Relaxed structures: Be6CdHgS8

In Be6CdHgS8, every S atom was replaced by Se or Te. Each began in the structure of Be6CdHgS8, and the atoms and the lattice relaxed within its symmetry.

Be6CdHgS8 (F-43m), relaxed in PBEsol (VASP):
{"group": "F-43m", "cell": {"a": 10.213}, "sites": [["Be", "24g", 0.0004, 0.25, 0.25], ["Cd", "4a", 0, 0, 0], ["Hg", "4b", 0, 0, 0.5], ["S", "16e", 0.1372, 0.1372, 0.1372], ["S", "16e", 0.1382, 0.1382, 0.6382]]}

Be6CdHgS8 (F-43m), relaxed in LDA (GPAW):
{"group": "F-43m", "cell": {"a": 10.128}, "sites": [["Be", "24g", 0.0003, 0.25, 0.25], ["Cd", "4a", 0, 0, 0], ["Hg", "4b", 0, 0, 0.5], ["S", "16e", 0.1368, 0.1368, 0.1368], ["S", "16e", 0.1381, 0.1381, 0.6381]]}

Be6CdHgS8 (F-43m), relaxed in SCAN (VASP):
{"group": "F-43m", "cell": {"a": 10.259}, "sites": [["Be", "24g", 0.0004, 0.25, 0.25], ["Cd", "4a", 0, 0, 0], ["Hg", "4b", 0, 0, 0.5], ["S", "16e", 0.137, 0.137, 0.137], ["S", "16e", 0.1377, 0.1377, 0.6377]]}

Be6CdHgSe8 (F-43m), relaxed in PBEsol (VASP):
{"group": "F-43m", "cell": {"a": 10.784}, "sites": [["Be", "24g", 0.0004, 0.25, 0.25], ["Cd", "4a", 0, 0, 0], ["Hg", "4b", 0, 0, 0.5], ["Se", "16e", 0.1362, 0.1362, 0.1362], ["Se", "16e", 0.1372, 0.1372, 0.6372]]}

Be6CdHgSe8 (F-43m), relaxed in r2SCAN (VASP):
{"group": "F-43m", "cell": {"a": 10.857}, "sites": [["Be", "24g", 0.0004, 0.25, 0.25], ["Cd", "4a", 0, 0, 0], ["Hg", "4b", 0, 0, 0.5], ["Se", "16e", 0.136, 0.136, 0.136], ["Se", "16e", 0.1369, 0.1369, 0.6369]]}

Be6CdHgSe8 (F-43m), relaxed in LDA (GPAW):
{"group": "F-43m", "cell": {"a": 10.681}, "sites": [["Be", "24g", 0.0004, 0.25, 0.25], ["Cd", "4a", 0, 0, 0], ["Hg", "4b", 0, 0, 0.5], ["Se", "16e", 0.1359, 0.1359, 0.1359], ["Se", "16e", 0.1372, 0.1372, 0.6372]]}

Be6CdHgTe8 (F-43m), relaxed in PBEsol (VASP):
{"group": "F-43m", "cell": {"a": 11.69}, "sites": [["Be", "24g", 0.0002, 0.25, 0.25], ["Cd", "4a", 0, 0, 0], ["Hg", "4b", 0, 0, 0.5], ["Te", "16e", 0.1344, 0.1344, 0.1344], ["Te", "16e", 0.1349, 0.1349, 0.6349]]}

Be6CdHgTe8 (F-43m), relaxed in r2SCAN (VASP):
{"group": "F-43m", "cell": {"a": 11.798}, "sites": [["Be", "24g", 0.0003, 0.25, 0.25], ["Cd", "4a", 0, 0, 0], ["Hg", "4b", 0, 0, 0.5], ["Te", "16e", 0.1342, 0.1342, 0.1342], ["Te", "16e", 0.1346, 0.1346, 0.6346]]}

Be6CdHgTe8 (F-43m), relaxed in LDA (GPAW):
{"group": "F-43m", "cell": {"a": 11.56}, "sites": [["Be", "24g", 0.0002, 0.25, 0.25], ["Cd", "4a", 0, 0, 0], ["Hg", "4b", 0, 0, 0.5], ["Te", "16e", 0.1341, 0.1341, 0.1341], ["Te", "16e", 0.1349, 0.1349, 0.6349]]}

Be6CdHgTe8 (F-43m), relaxed in SCAN (VASP):
{"group": "F-43m", "cell": {"a": 11.735}, "sites": [["Be", "24g", 0.0003, 0.25, 0.25], ["Cd", "4a", 0, 0, 0], ["Hg", "4b", 0, 0, 0.5], ["Te", "16e", 0.1341, 0.1341, 0.6341], ["Te", "16e", 0.1341, 0.1341, 0.1341]]}

Be6CdHgSe8 (F-43m), held on the lattice of Be6CdHgS8, relaxed in HSE06 (VASP):
{"group": "F-43m", "cell": {"a": 10.258}, "sites": [["Be", "24g", 0.0003, 0.25, 0.25], ["Cd", "4a", 0, 0, 0], ["Hg", "4b", 0, 0, 0.5], ["Se", "16e", 0.1372, 0.1372, 0.1372], ["Se", "16e", 0.1381, 0.1381, 0.6381]]}

Be6CdHgSe8 (F-43m), held on the lattice of Be6CdHgS8, relaxed in PBEsol (VASP):
{"group": "F-43m", "cell": {"a": 10.213}, "sites": [["Be", "24g", 0.0004, 0.25, 0.25], ["Cd", "4a", 0, 0, 0], ["Hg", "4b", 0, 0, 0.5], ["Se", "16e", 0.1373, 0.1373, 0.1373], ["Se", "16e", 0.1385, 0.1385, 0.6385]]}

Be6CdHgSe8 (F-43m), held on the lattice of Be6CdHgS8, relaxed in r2SCAN (VASP):
{"group": "F-43m", "cell": {"a": 10.289}, "sites": [["Be", "24g", 0.0004, 0.25, 0.25], ["Cd", "4a", 0, 0, 0], ["Hg", "4b", 0, 0, 0.5], ["Se", "16e", 0.137, 0.137, 0.137], ["Se", "16e", 0.1381, 0.1381, 0.6381]]}

Be6CdHgSe8 (F-43m), held on the lattice of Be6CdHgS8, relaxed in LDA (GPAW):
{"group": "F-43m", "cell": {"a": 10.128}, "sites": [["Be", "24g", 0.0004, 0.25, 0.25], ["Cd", "4a", 0, 0, 0], ["Hg", "4b", 0, 0, 0.5], ["Se", "16e", 0.137, 0.137, 0.137], ["Se", "16e", 0.1384, 0.1384, 0.6384]]}
